Relaxed structures: Ia-3 Pr2O3(110) on Fd-3m ZnGa2O4(110)

1 cell of Pr2O3(110) on 2 of ZnGa2O4(110), with [1-1-1] along [1-1-2]; the film is strained by +4.9% and +4.9% in the plane and −4.6% along its normal. The learned potential PET-MAD placed the film on the substrate, for up to three pairs of terminations. DFT then relaxed up to 6 Å on each side of the interface, with the rest of the substrate held and the rest of the film rigid, and the same atoms of each slab alone.

The interface (56 Ga, 172 O, 40 Pr and 28 Zn atoms), relaxed in r2SCAN+rVV10:
296
Lattice="5.8848 8.3223 0 -5.8848 8.3223 0 0 0 53.76" pbc="T T F"
O -2.932 4.869 7.429
O 2.953 4.869 7.429
O -2.941 9.611 7.809
O 2.944 9.611 7.809
Ga -2.938 11.501 7.852
Ga 2.947 11.501 7.852
Zn -2.941 6.181 8.823
Zn 2.944 6.181 8.823
O -4.457 7.407 9.133
O -1.426 7.407 9.133
O 1.428 7.407 9.133
O 4.459 7.407 9.133
O -1.549 2.924 9.184
O 1.551 2.928 9.178
Ga -4.28 9.238 9.211
Ga -1.603 9.236 9.214
Ga 1.605 9.238 9.211
Ga 4.281 9.236 9.214
O -1.549 11.247 9.184
O 1.551 11.251 9.178
Zn 0 3.943 9.436
Zn -0.001 12.266 9.436
O 0.002 0.962 10.318
O 0.002 9.284 10.318
Ga 0.002 7.223 10.39
Ga 0.002 15.546 10.39
O -2.942 9.487 10.582
O 2.943 9.487 10.582
O -2.943 5.07 10.694
O 2.942 5.07 10.694
O 0 5.299 10.706
Ga -2.943 11.447 10.664
Ga 2.942 11.447 10.664
O 0 13.621 10.706
Zn 0 2.032 12.028
Ga -1.485 5.237 12.046
Ga 1.485 5.237 12.046
O -4.575 7.183 12.03
O -1.311 7.184 12.031
O 1.31 7.183 12.03
O 4.574 7.184 12.031
Zn 0 10.354 12.028
Ga -1.485 13.56 12.046
Ga 1.485 13.559 12.046
O -1.577 3.221 12.065
O 1.576 3.222 12.065
Zn -2.942 8.228 12.105
Zn 2.942 8.228 12.105
O -1.577 11.543 12.065
O 1.576 11.544 12.065
O -2.942 5.106 13.375
O 2.942 5.106 13.375
O 0 5.296 13.375
O 0 13.619 13.375
Ga 0 7.282 13.509
Ga -2.942 11.443 13.509
Ga 2.942 11.443 13.509
Ga 0 15.604 13.509
O 0 0.945 13.644
O 0 9.268 13.644
O -2.942 9.458 13.644
O 2.942 9.458 13.644
O -1.605 3.026 14.981
O 1.605 3.026 14.981
Zn 0 4.161 14.981
Zn -2.942 6.242 14.981
Zn 2.942 6.242 14.981
O -4.548 7.377 14.981
O -1.337 7.377 14.981
O 1.337 7.377 14.981
O 4.548 7.377 14.981
Ga -4.414 9.363 14.981
Ga -1.471 9.363 14.981
Ga 1.471 9.363 14.981
Ga 4.414 9.363 14.981
O -1.605 11.348 14.981
O 1.606 11.348 14.981
Zn 0 12.483 14.981
O 0 0.945 16.317
O 0 9.268 16.317
O -2.942 9.458 16.317
O 2.942 9.458 16.317
Ga 0 7.282 16.452
Ga -2.942 11.443 16.452
Ga 2.942 11.443 16.452
Ga 0 15.604 16.452
O -2.942 5.106 16.586
O 2.942 5.106 16.586
O 0 5.296 16.586
O 0 13.619 16.586
Zn 0 2.081 17.923
O -1.605 3.216 17.923
O 1.605 3.216 17.923
Ga -1.471 5.202 17.923
Ga 1.471 5.202 17.923
O -4.548 7.187 17.923
O -1.337 7.187 17.923
O 1.337 7.187 17.923
O 4.548 7.187 17.923
Zn -2.942 8.322 17.923
Zn 2.942 8.322 17.923
Zn 0 10.403 17.923
O -1.605 11.538 17.923
O 1.605 11.538 17.923
Ga -1.471 13.524 17.923
Ga 1.471 13.524 17.923
O -2.942 5.106 19.26
O 2.942 5.106 19.26
O 0 5.296 19.26
O 0 13.619 19.26
Ga 0 7.282 19.394
Ga -2.942 11.443 19.394
Ga 2.942 11.443 19.394
Ga 0 15.604 19.394
O 0 0.945 19.529
O 0 9.268 19.529
O -2.942 9.458 19.529
O 2.942 9.458 19.529
O -1.605 3.026 20.865
O 1.605 3.026 20.865
Zn 0 4.161 20.865
Zn -2.942 6.242 20.865
Zn 2.942 6.242 20.865
O -4.548 7.377 20.865
O -1.337 7.377 20.865
O 1.337 7.377 20.865
O 4.548 7.377 20.865
Ga -4.414 9.363 20.865
Ga -1.471 9.363 20.865
Ga 1.471 9.363 20.865
Ga 4.414 9.363 20.865
O -1.605 11.348 20.865
O 1.606 11.348 20.865
Zn 0 12.483 20.865
O 0 0.945 22.202
O 0 9.268 22.202
O -2.942 9.458 22.202
O 2.942 9.458 22.202
Ga 0 7.282 22.337
Ga -2.942 11.443 22.337
Ga 2.942 11.443 22.337
Ga 0 15.604 22.337
O -2.942 5.106 22.471
O 2.942 5.106 22.471
O 0 5.296 22.471
O 0 13.619 22.471
O 1.603 3.207 23.736
Zn -0.013 2.088 23.825
O -1.622 3.215 23.824
Ga -1.498 5.223 23.78
Ga 1.462 5.184 23.785
O -1.343 7.199 23.768
O 1.333 7.152 23.784
O 4.57 7.193 23.82
Zn -2.948 8.306 23.805
Zn 2.925 8.268 23.758
Zn 0.033 10.421 23.768
O -1.592 11.543 23.809
O 1.61 11.559 23.799
Ga 1.468 13.521 23.813
Ga -1.478 13.553 23.8
O -4.562 7.179 23.854
O 2.95 5.101 25.12
O -0.051 5.329 25.089
O -2.958 5.101 25.156
Ga -2.931 11.459 25.241
O -0.005 13.606 25.181
Ga 0.024 7.274 25.293
O 0.1 9.258 25.328
O 2.812 9.437 25.336
Ga 2.916 11.423 25.309
O -2.985 9.48 25.445
Ga 0.011 15.57 25.395
O -0.084 0.942 25.493
O 1.422 3.151 26.361
Ga -1.324 9.377 26.527
Zn -0.29 4.261 26.61
O -1.472 7.495 26.555
Ga 4.177 9.192 26.57
O -1.604 2.863 26.742
Zn -3.081 6.396 26.652
O 4.48 7.301 26.721
Ga -4.448 9.429 26.703
O 1.577 11.351 26.73
Zn -0.141 12.431 26.703
Zn 2.835 6.177 26.775
O 1.268 7.273 26.752
O -1.669 11.222 26.781
O -4.616 7.537 26.861
Ga 1.493 9.205 26.895
O -0.001 9.309 28.042
Ga 1.904 3.682 28.073
O 3.009 9.108 28.09
Ga 2.157 12.27 28.25
O -2.601 5.395 28.27
O 3.186 4.941 28.402
O 0.348 4.659 28.501
O -4.378 10.165 28.478
O 0.378 12.905 28.637
Pr -0.842 7.096 28.872
Pr -0.876 15.142 29.12
Pr -0.967 2.601 29.157
Pr -1.18 10.921 29.389
O -2.16 8.755 29.658
O 2.751 11.399 29.772
O 4.905 8.912 30.179
Pr 2.217 9.019 30.558
O 0.459 7.186 30.849
O 0.834 15.289 30.754
O 0.353 3.056 30.932
O 3.45 6.691 30.891
Pr 1.679 5.05 30.952
Pr -4.065 9.324 30.955
O 0.415 10.802 31.052
O -2.641 11.524 31.068
Pr 1.572 13.121 31.088
O -2.472 4.938 32.496
Pr 4.943 7.458 32.542
O 3.266 9.392 32.594
O -2.182 8.981 32.786
Pr -0.918 2.963 32.892
Pr -1.069 11.135 32.886
O 0.579 4.938 33.045
Pr -1.02 6.885 32.984
O 0.205 13.378 32.95
O 0.526 0.961 33.099
Pr 1.935 13.046 34.549
O 3.618 7.062 34.583
O -2.671 11.537 34.577
Pr 2.263 9.162 34.743
O 0.514 10.957 34.732
O 0.521 7.436 34.766
Pr -3.539 9.168 34.755
Pr 1.974 5.322 34.941
O -2.683 6.869 34.923
O 3.615 11.338 34.911
O 0.517 0.755 36.338
Pr -1.026 11.578 36.445
O 0.553 13.539 36.44
O 0.181 4.889 36.519
Pr -0.997 7.123 36.639
Pr 4.889 7.119 36.639
Pr -0.963 2.659 36.837
O 3.342 9.024 36.845
O -2.179 9.357 36.762
O 3.372 5.173 36.943
Pr -3.967 8.919 38.339
O 0.689 7.37 38.358
O 0.271 11.22 38.372
Pr 1.545 5.073 38.525
O -2.512 6.809 38.516
O 3.374 11.606 38.55
Pr 1.635 13.403 38.539
O 0.677 2.706 38.705
Pr 1.958 9.516 38.729
O 0.276 15.507 38.699
O 3.37 4.912 40.123
Pr -0.925 7.44 40.216
O -2.539 9.379 40.218
O 3.703 9.031 40.301
Pr -0.995 2.954 40.423
Pr -0.993 11.281 40.423
O 0.182 5.206 40.544
O 0.55 13.186 40.624
Pr -1.068 15.121 40.626
O 0.523 9.328 40.721
Pr 1.961 4.753 42.155
O -2.276 7.052 42.201
O 3.215 11.529 42.18
O 0.513 2.627 42.302
Pr -3.628 9.199 42.324
Pr 2.331 9.159 42.333
O 0.534 15.736 42.342
O 3.234 6.886 42.484
O -2.236 11.338 42.523
Pr 1.938 13.667 42.492
O 0.508 5.173 44.021
O 0.519 8.979 44.007
Pr -1.072 3.172 44.092
O 0.225 13.264 44.223
Pr -1.036 7.081 44.342
Pr 4.893 7.212 44.383
O 3.642 9.352 44.375
O -2.586 9.047 44.507
Pr -0.98 11.033 44.58
O -2.593 5.113 44.682
O 3.142 6.733 45.787
O 0.365 2.751 45.871
Pr 1.806 8.826 45.913
Pr 1.627 5.058 46.039
O -5.001 7.358 45.979
O -2.649 11.535 46.06
Pr 1.515 13.343 46.09
O 0.96 11.108 46.169
O 0.274 7.077 46.268
Pr -3.978 9.55 46.254

The strained slab of Ia-3 Pr2O3(110) alone (60 O and 40 Pr atoms), relaxed in r2SCAN+rVV10:
100
Lattice="5.8848 8.3223 0 -5.8848 8.3223 0 0 0 30.72" pbc="T T F"
O 0.691 9.173 6.594
O 4.258 9.081 6.793
Pr -0.9 2.975 6.886
O 0.184 5.111 6.863
O 0.049 13.06 6.901
Pr -0.557 7.384 6.967
Pr -0.809 15.236 7.048
O -2.271 8.879 7.25
Pr -0.829 10.905 7.189
Pr 2.328 9.159 8.341
O 3.353 11.468 8.34
O 0.458 2.78 8.615
O -5.106 7.239 8.584
O 3.507 6.774 8.656
Pr 1.629 5.003 8.757
O -2.489 11.558 8.809
Pr 1.568 13.099 8.818
O 0.464 7.28 8.961
Pr -3.807 9.377 8.973
O 0.577 10.91 8.983
O -2.513 5.051 10.432
Pr -1.144 3.005 10.513
Pr 4.99 7.419 10.524
O 3.397 9.298 10.498
O -2.121 9.031 10.622
Pr -1.026 11.232 10.727
O 0.23 13.422 10.746
O 0.57 4.859 10.829
Pr -0.979 6.856 10.887
O 0.579 0.881 10.952
O 3.631 7.066 12.435
O -2.658 11.54 12.429
Pr 1.948 13.05 12.401
O 0.534 7.44 12.617
Pr -3.526 9.172 12.606
Pr 2.277 9.166 12.594
O 0.528 10.961 12.584
Pr 1.988 5.325 12.793
O -2.67 6.873 12.774
O 3.629 11.342 12.763
O 0.531 0.758 14.189
Pr -1.013 11.582 14.297
O 0.566 13.543 14.292
O 0.195 4.893 14.37
Pr -0.984 7.127 14.491
Pr 4.903 7.123 14.491
O -2.166 9.361 14.614
Pr -0.95 2.663 14.689
O 3.355 9.028 14.696
O 3.386 5.176 14.795
O 0.702 7.374 16.21
Pr -3.954 8.923 16.191
O 0.284 11.224 16.224
Pr 1.558 5.077 16.376
O -2.499 6.813 16.367
O 3.387 11.61 16.401
Pr 1.648 13.406 16.391
O 0.691 2.71 16.556
Pr 1.972 9.52 16.581
O 0.289 15.511 16.551
O 3.384 4.916 17.975
Pr -0.911 7.444 18.068
O -2.526 9.383 18.069
O 3.717 9.035 18.153
Pr -0.982 2.958 18.274
Pr -0.98 11.285 18.275
O 0.195 5.21 18.395
O 0.564 13.19 18.476
Pr -1.055 15.125 18.478
O 0.536 9.332 18.573
Pr 1.974 4.757 20.006
O 3.228 11.533 20.032
O -2.263 7.056 20.052
O 0.526 2.631 20.154
Pr -3.615 9.203 20.175
Pr 2.344 9.163 20.185
O 0.547 15.74 20.193
O 3.247 6.889 20.335
Pr 1.951 13.671 20.343
O -2.223 11.342 20.375
Pr -1.059 3.176 21.943
O 0.521 5.177 21.872
O 0.532 8.983 21.859
O 0.238 13.268 22.075
Pr -1.022 7.085 22.194
Pr 4.907 7.216 22.235
O 3.655 9.356 22.227
O -2.573 9.051 22.359
Pr -0.967 11.037 22.432
O -2.58 5.117 22.534
O 3.155 6.737 23.639
O 0.379 2.755 23.723
O -4.988 7.362 23.831
Pr 1.819 8.83 23.764
Pr 1.64 5.062 23.89
O -2.636 11.539 23.911
Pr 1.529 13.347 23.941
O 0.973 11.112 24.021
O 0.288 7.081 24.12
Pr -3.965 9.554 24.106

The interface (56 Ga, 172 O, 40 Pr and 28 Zn atoms), relaxed in r2SCAN+rVV10:
296
Lattice="5.8848 8.3223 0 -5.8848 8.3223 0 0 0 53.76" pbc="T T F"
O -2.932 4.869 6.899
O 2.953 4.869 6.899
O -2.941 9.611 7.279
O 2.944 9.611 7.279
Ga -2.938 11.501 7.322
Ga 2.947 11.501 7.322
Zn -2.941 6.181 8.293
Zn 2.944 6.181 8.293
O 1.551 2.928 8.649
O -4.457 7.407 8.603
O -1.426 7.407 8.604
O 1.428 7.407 8.603
O 4.459 7.407 8.604
O 1.551 11.251 8.649
O -1.549 2.924 8.654
Ga -4.28 9.238 8.681
Ga -1.603 9.236 8.684
Ga 1.605 9.238 8.681
Ga 4.281 9.236 8.684
O -1.549 11.247 8.654
Zn 0 3.943 8.906
Zn -0.001 12.266 8.906
O 0.002 0.962 9.788
O 0.002 9.284 9.788
Ga 0.002 7.223 9.861
Ga 0.002 15.546 9.861
O -2.942 9.487 10.053
O 2.943 9.487 10.053
Ga -2.943 11.447 10.134
Ga 2.942 11.447 10.134
O -2.943 5.07 10.164
O 2.942 5.07 10.164
O 0 5.299 10.176
O 0 13.621 10.176
Zn 0 2.032 11.499
O -1.577 3.221 11.535
O 1.576 3.222 11.535
Ga -1.485 5.237 11.516
Ga 1.485 5.237 11.517
O -4.575 7.183 11.5
O -1.311 7.184 11.502
O 1.31 7.183 11.5
O 4.574 7.184 11.502
Zn 0 10.354 11.499
O -1.577 11.543 11.535
O 1.576 11.544 11.535
Ga -1.485 13.56 11.516
Ga 1.485 13.559 11.517
Zn -2.942 8.228 11.575
Zn 2.942 8.228 11.575
O -2.942 5.106 12.845
O 2.942 5.106 12.845
O 0 5.296 12.845
O 0 13.619 12.845
Ga 0 7.282 12.98
Ga -2.942 11.443 12.98
Ga 2.942 11.443 12.98
Ga 0 15.604 12.98
O 0 0.945 13.114
O 0 9.268 13.114
O -2.942 9.458 13.114
O 2.942 9.458 13.114
O -1.605 3.026 14.451
O 1.605 3.026 14.451
Zn 0 4.161 14.451
Zn -2.942 6.242 14.451
Zn 2.942 6.242 14.451
O -4.548 7.377 14.451
O -1.337 7.377 14.451
O 1.337 7.377 14.451
O 4.548 7.377 14.451
Ga -4.414 9.363 14.451
Ga -1.471 9.363 14.451
Ga 1.471 9.363 14.451
Ga 4.414 9.363 14.451
O -1.605 11.348 14.451
O 1.606 11.348 14.451
Zn 0 12.483 14.451
O 0 0.945 15.788
O 0 9.268 15.788
O -2.942 9.458 15.788
O 2.942 9.458 15.788
Ga 0 7.282 15.922
Ga -2.942 11.443 15.922
Ga 2.942 11.443 15.922
Ga 0 15.604 15.922
O -2.942 5.106 16.056
O 2.942 5.106 16.056
O 0 5.296 16.056
O 0 13.619 16.056
Zn 0 2.081 17.393
O -1.605 3.216 17.393
O 1.605 3.216 17.393
Ga -1.471 5.202 17.393
Ga 1.471 5.202 17.393
O -4.548 7.187 17.393
O -1.337 7.187 17.393
O 1.337 7.187 17.393
O 4.548 7.187 17.393
Zn -2.942 8.322 17.393
Zn 2.942 8.322 17.393
Zn 0 10.403 17.393
O -1.605 11.538 17.393
O 1.605 11.538 17.393
Ga -1.471 13.524 17.393
Ga 1.471 13.524 17.393
O -2.942 5.106 18.73
O 2.942 5.106 18.73
O 0 5.296 18.73
O 0 13.619 18.73
Ga 0 7.282 18.864
Ga -2.942 11.443 18.864
Ga 2.942 11.443 18.864
Ga 0 15.604 18.864
O 0 0.945 18.999
O 0 9.268 18.999
O -2.942 9.458 18.999
O 2.942 9.458 18.999
O -1.605 3.026 20.336
O 1.605 3.026 20.336
Zn 0 4.161 20.336
Zn -2.942 6.242 20.336
Zn 2.942 6.242 20.336
O -4.548 7.377 20.336
O -1.337 7.377 20.336
O 1.337 7.377 20.336
O 4.548 7.377 20.336
Ga -4.414 9.363 20.336
Ga -1.471 9.363 20.336
Ga 1.471 9.363 20.336
Ga 4.414 9.363 20.336
O -1.605 11.348 20.336
O 1.606 11.348 20.336
Zn 0 12.483 20.336
O 0 0.945 21.672
O 0 9.268 21.672
O -2.942 9.458 21.672
O 2.942 9.458 21.672
Ga 0 7.282 21.807
Ga -2.942 11.443 21.807
Ga 2.942 11.443 21.807
Ga 0 15.604 21.807
O -2.942 5.106 21.941
O 2.942 5.106 21.941
O 0 5.296 21.941
O 0 13.619 21.941
Zn -0.009 2.08 23.249
Zn -2.939 8.207 23.172
Zn 2.939 8.259 23.225
O -1.576 11.541 23.224
O -1.605 3.229 23.287
O 1.596 3.225 23.265
Ga -1.479 5.221 23.253
Ga 1.496 5.219 23.259
O -4.58 7.175 23.276
O -1.304 7.168 23.281
O 1.332 7.166 23.277
O 4.572 7.194 23.29
Zn 0.014 10.378 23.296
O 1.581 11.556 23.269
Ga -1.466 13.546 23.287
Ga 1.454 13.536 23.272
O -2.956 5.102 24.572
O 2.957 5.072 24.613
O 0.017 5.257 24.602
O -2.962 9.454 24.686
O 2.901 9.539 24.737
Ga -2.9 11.436 24.658
O -0.006 13.61 24.656
Ga 2.865 11.504 24.755
Ga 0.092 7.183 24.902
O 0.083 9.232 24.943
Ga 0.02 15.563 24.876
O 0.041 1.077 24.979
Zn -0.015 3.84 25.824
Ga -1.554 9.198 25.979
Ga 4.297 9.324 26.019
O -1.55 11.107 26.034
O -4.478 7.445 26.146
Ga 1.598 9.237 26.135
Ga -4.252 9.268 26.088
O -1.605 2.934 26.216
O 1.636 2.995 26.233
Zn -2.944 6.3 26.185
O -1.316 7.384 26.16
O 1.515 7.361 26.161
O 4.547 7.516 26.164
O 1.479 11.343 26.303
Zn -0.214 12.487 26.254
Zn 3.1 6.243 26.366
O -2.845 9.455 27.438
O -1.845 13.176 27.419
O -2.678 5.032 27.534
O 2.952 9.516 27.456
Ga -2.833 11.509 27.527
Ga 2.829 11.568 27.683
O -3.349 11.521 29.277
Pr -1.585 5.733 29.451
O 3.032 11.466 29.516
O 3.249 6.981 29.733
O -0.25 7.613 29.75
Pr 3.838 9.127 29.714
Pr -1.912 9.274 29.72
O -0.412 11.078 29.835
Pr -1.607 13.219 29.891
O -3.126 7.173 29.997
O -0.192 1.092 31.09
O -0.223 4.972 31.233
Pr 1.387 6.937 31.221
Pr 1.299 3.07 31.42
Pr 1.288 11.437 31.351
O 0.222 13.662 31.4
O 2.523 9.208 31.581
Pr -4.591 7.537 31.707
O -3.032 9.573 31.747
O 2.866 4.888 31.787
O 0.116 7.309 33.219
Pr 4.286 9.654 33.205
O -0.278 11.161 33.2
O 2.89 11.738 33.346
Pr -1.258 5.189 33.376
O -2.997 6.926 33.431
Pr -1.164 13.464 33.408
O 0.098 3.009 33.509
Pr -1.559 9.047 33.581
O -0.346 15.834 33.587
O 2.884 5.297 34.98
O 2.92 9.157 35.083
Pr 1.341 11.119 35.088
O -3.336 9.486 35.161
Pr -4.515 7.252 35.282
Pr 1.372 7.255 35.281
O 0.188 13.339 35.405
Pr 1.404 3.393 35.48
O -0.176 5.35 35.487
O -0.145 9.202 35.585
O -2.829 7.005 37.001
O 2.638 11.476 37.015
Pr -1.6 13.777 36.982
O -0.144 2.768 37.192
Pr -1.973 9.302 37.167
Pr 4.002 9.294 37.182
O -0.145 15.888 37.158
O 2.643 7.19 37.342
O -2.84 11.668 37.347
Pr -1.559 4.859 37.372
O -0.147 9.462 38.765
O 0.186 5.343 38.944
Pr -4.442 6.934 38.858
O -0.172 13.318 38.86
Pr 1.372 3.098 39.065
Pr 1.374 11.415 39.066
O -3.336 9.168 39.186
Pr 1.299 7.576 39.268
O 2.917 9.51 39.267
O -2.995 5.046 39.364
O -0.304 2.838 40.782
Pr -1.583 9.65 40.754
O 0.1 15.634 40.789
O -3.004 11.739 40.938
Pr -1.254 13.534 40.948
Pr -1.172 5.206 40.96
O 2.888 6.938 40.971
O -0.316 7.505 41.128
Pr 4.341 9.053 41.147
O 0.098 11.359 41.117
O -2.981 5.275 42.596
Pr 1.331 2.81 42.691
O -2.965 9.18 42.675
O 2.583 9.492 42.8
Pr -4.505 7.277 42.857
Pr 1.389 7.275 42.87
O 0.206 5.033 42.952
Pr 1.443 11.733 43.028
O -0.155 0.884 43.145
O -0.157 13.676 43.083
Pr -1.496 5.451 44.641
O 3.018 7.011 44.696
O -0.133 7.52 44.74
O -3.195 11.472 44.651
Pr -1.855 9.333 44.822
O -3.247 7.248 44.943
Pr 3.937 9.322 44.926
O -0.066 11.145 44.934
O 2.975 11.673 45.05
Pr -1.442 13.307 45.171
O -0.017 0.951 46.281
O -0.003 4.925 46.311
Pr 1.483 6.886 46.455
Pr 1.516 3.15 46.626
O 2.171 9.23 46.641
Pr 1.403 11.401 46.621
O 0.478 13.662 46.554
Pr -4.485 7.643 46.804
O -3.014 9.452 46.821
O 2.839 5.033 46.891

The strained slab of Ia-3 Pr2O3(110) alone (60 O and 40 Pr atoms), relaxed in r2SCAN+rVV10:
100
Lattice="5.8848 8.3223 0 -5.8848 8.3223 0 0 0 30.72" pbc="T T F"
O -3.053 11.416 6.635
Pr -1.438 5.619 6.742
O 3.527 7.108 6.807
O -0.093 7.563 6.859
Pr -1.733 9.426 6.932
Pr 4.058 9.38 6.939
O 3.439 11.725 7.003
O -2.981 7.162 7.051
Pr -1.518 13.158 7.083
O -0.189 11.087 7.162
O -0.006 1.147 8.273
Pr 1.593 7.042 8.331
O -0.001 5.07 8.436
Pr 1.527 3.111 8.585
Pr 1.566 11.574 8.556
O 0.37 13.714 8.568
O 2.75 9.28 8.754
Pr -4.394 7.555 8.868
O -2.82 9.558 8.945
O 3.071 4.986 8.954
O 0.353 7.384 10.383
Pr 4.505 9.713 10.42
O -0.088 11.237 10.44
Pr -1.033 5.237 10.587
O -2.797 6.949 10.592
O 3.113 11.796 10.582
Pr -0.953 13.52 10.604
O 0.296 3.057 10.725
Pr -1.326 9.11 10.779
O -0.111 15.896 10.765
O 3.098 5.353 12.177
O 3.134 9.213 12.279
Pr 1.554 11.174 12.284
O -3.123 9.541 12.358
Pr -4.302 7.307 12.479
Pr 1.585 7.31 12.478
O 0.401 13.395 12.601
Pr 1.617 3.448 12.676
O 0.037 5.405 12.684
O 0.068 9.257 12.782
O -2.615 7.06 14.197
O 2.851 11.531 14.211
Pr -1.387 13.832 14.178
O 0.069 2.823 14.389
Pr 4.215 9.349 14.379
Pr -1.76 9.357 14.364
O 0.068 15.943 14.355
O 2.856 7.245 14.538
O -2.627 11.723 14.544
Pr -1.346 4.914 14.568
O 0.066 9.517 15.962
O 0.399 5.398 16.14
Pr -4.229 6.989 16.055
O 0.041 13.373 16.057
Pr 1.585 3.153 16.262
Pr 1.587 11.47 16.262
O -3.122 9.223 16.383
Pr 1.512 7.631 16.465
O 3.131 9.566 16.463
O -2.781 5.101 16.56
O -0.091 2.893 17.979
Pr -1.37 9.705 17.951
O 0.313 15.689 17.985
O -2.79 11.795 18.134
Pr -1.041 13.589 18.145
Pr -0.958 5.261 18.157
O 3.101 6.993 18.168
O -0.103 7.56 18.325
Pr 4.555 9.108 18.343
O 0.311 11.414 18.313
O -2.767 5.33 19.793
Pr 1.544 2.865 19.887
O -2.751 9.235 19.872
O 2.797 9.547 19.997
O 0.419 5.088 20.148
Pr -4.291 7.332 20.054
Pr 1.602 7.33 20.067
Pr 1.656 11.788 20.224
O 0.059 0.939 20.342
O 0.057 13.731 20.28
Pr -1.283 5.506 21.837
O -2.982 11.527 21.848
O 3.232 7.067 21.892
O 0.08 7.575 21.937
Pr -1.641 9.388 22.018
O -3.034 7.303 22.14
Pr 4.15 9.378 22.122
O 0.148 11.2 22.13
O 3.189 11.728 22.246
Pr -1.228 13.362 22.367
O 0.197 1.006 23.477
O 0.211 4.98 23.507
Pr 1.696 6.941 23.651
Pr 1.729 3.205 23.823
O 2.385 9.286 23.837
Pr 1.616 11.456 23.818
O 0.691 13.717 23.751
Pr -4.272 7.698 24.001
O -2.8 9.507 24.018
O 3.053 5.088 24.087
